Relaxed structures: V9Mo

In V9Mo, a fraction x of the V atoms was replaced by Ta. Every composition used one cell of 10 atoms with 9 of these sites, and the atoms and the lattice relaxed.

V9Mo (C2/m), relaxed in PBEsol:
{"group": "C2/m", "cell": {"a": 12.258, "b": 4.212, "c": 5.149, "beta": 97.96}, "sites": [["Mo", "2c", 0, 0, 0.5], ["V", "2a", 0, 0, 0], ["V", "4i", 0.1008, 0.5, 0.6998], ["V", "4i", 0.1024, 0.5, 0.1928], ["V", "4i", 0.2018, 0, 0.4003], ["V", "4i", 0.2022, 0, 0.9038]]}

V9Mo (C2/m), relaxed in HSE06:
{"group": "C2/m", "cell": {"a": 12.503, "b": 4.195, "c": 5.113, "beta": 98.48}, "sites": [["Mo", "2c", 0, 0, 0.5], ["V", "2a", 0, 0, 0], ["V", "4i", 0.1018, 0.5, 0.6986], ["V", "4i", 0.1032, 0.5, 0.1859], ["V", "4i", 0.2029, 0, 0.9055], ["V", "4i", 0.2035, 0, 0.3993]]}

TaV8Mo (C2/m), relaxed in PBEsol:
{"group": "C2/m", "cell": {"a": 12.352, "b": 4.243, "c": 5.271, "beta": 98.09}, "sites": [["Mo", "2c", 0, 0, 0.5], ["Ta", "2a", 0, 0, 0], ["V", "4i", 0.1016, 0.5, 0.6971], ["V", "4i", 0.1077, 0.5, 0.2029], ["V", "4i", 0.2032, 0, 0.4019], ["V", "4i", 0.2068, 0, 0.9015]]}

TaV8Mo (C2/m), relaxed in HSE06:
{"group": "C2/m", "cell": {"a": 12.134, "b": 4.311, "c": 5.323, "beta": 97.62}, "sites": [["Mo", "2c", 0, 0, 0.5], ["Ta", "2a", 0, 0, 0], ["V", "4i", 0.1002, 0.5, 0.6989], ["V", "4i", 0.1115, 0.5, 0.2063], ["V", "4i", 0.2047, 0, 0.403], ["V", "4i", 0.2089, 0, 0.9013]]}

Ta5V4Mo (Cm), relaxed in PBEsol:
{"group": "Cm", "cell": {"a": 12.96, "b": 4.446, "c": 5.445, "beta": 97.68}, "sites": [["Mo", "2a", 0.496, 0.5, 0.4968], ["Ta", "2a", 0.0043, 0, 0.0044], ["Ta", "2a", 0.1024, 0.5, 0.6956], ["Ta", "2a", 0.2018, 0, 0.3995], ["Ta", "2a", 0.2954, 0.5, 0.1001], ["Ta", "2a", 0.393, 0, 0.8017], ["V", "2a", 0.0988, 0.5, 0.1954], ["V", "2a", 0.2007, 0, 0.9015], ["V", "2a", 0.3028, 0.5, 0.5976], ["V", "2a", 0.4049, 0, 0.3073]]}

Ta5V4Mo (Cm), relaxed in HSE06:
{"group": "Cm", "cell": {"a": 12.779, "b": 4.553, "c": 5.478, "beta": 95.99}, "sites": [["Mo", "2a", 0.4944, 0.5, 0.4971], ["Ta", "2a", 0.0063, 0, 0.0035], ["Ta", "2a", 0.1036, 0.5, 0.6949], ["Ta", "2a", 0.2033, 0, 0.3988], ["Ta", "2a", 0.2919, 0.5, 0.1019], ["Ta", "2a", 0.3899, 0, 0.8047], ["V", "2a", 0.0951, 0.5, 0.1938], ["V", "2a", 0.1988, 0, 0.9019], ["V", "2a", 0.3067, 0.5, 0.597], ["V", "2a", 0.41, 0, 0.3065]]}

Ta8VMo (Cm), relaxed in PBEsol:
{"group": "Cm", "cell": {"a": 13.335, "b": 4.579, "c": 5.607, "beta": 97.81}, "sites": [["Mo", "2a", 0.4995, 0.5, 0.4986], ["Ta", "2a", 0.0978, 0.5, 0.6925], ["Ta", "2a", 0.1042, 0.5, 0.1921], ["Ta", "2a", 0.1981, 0, 0.4035], ["Ta", "2a", 0.2034, 0, 0.9093], ["Ta", "2a", 0.3022, 0.5, 0.5976], ["Ta", "2a", 0.3985, 0, 0.8053], ["Ta", "2a", 0.4001, 0, 0.3018], ["Ta", "2a", 0.4975, 0.5, 0.0014], ["V", "2a", 0.2988, 0.5, 0.0978]]}

Ta8VMo (Cm), relaxed in HSE06:
{"group": "Cm", "cell": {"a": 13.395, "b": 4.618, "c": 5.656, "beta": 97.74}, "sites": [["Mo", "2a", 0.4996, 0.5, 0.4985], ["Ta", "2a", 0.0963, 0.5, 0.6887], ["Ta", "2a", 0.1067, 0.5, 0.1865], ["Ta", "2a", 0.197, 0, 0.4065], ["Ta", "2a", 0.2044, 0, 0.9157], ["Ta", "2a", 0.303, 0.5, 0.5962], ["Ta", "2a", 0.3979, 0, 0.8064], ["Ta", "2a", 0.4001, 0, 0.3012], ["Ta", "2a", 0.4963, 0.5, 0.0029], ["V", "2a", 0.2986, 0.5, 0.0973]]}

Ta9Mo (C2/m), relaxed in PBEsol:
{"group": "C2/m", "cell": {"a": 13.456, "b": 4.617, "c": 5.649, "beta": 97.88}, "sites": [["Mo", "2c", 0, 0, 0.5], ["Ta", "2a", 0, 0, 0], ["Ta", "4i", 0.0976, 0.5, 0.6919], ["Ta", "4i", 0.101, 0.5, 0.1932], ["Ta", "4i", 0.1977, 0, 0.402], ["Ta", "4i", 0.2006, 0, 0.9022]]}

Ta9Mo (C2/m), relaxed in HSE06:
{"group": "C2/m", "cell": {"a": 13.582, "b": 4.649, "c": 5.693, "beta": 97.99}, "sites": [["Mo", "2c", 0, 0, 0.5], ["Ta", "2a", 0, 0, 0], ["Ta", "4i", 0.0969, 0.5, 0.6887], ["Ta", "4i", 0.1017, 0.5, 0.1881], ["Ta", "4i", 0.1972, 0, 0.4031], ["Ta", "4i", 0.2003, 0, 0.9051]]}
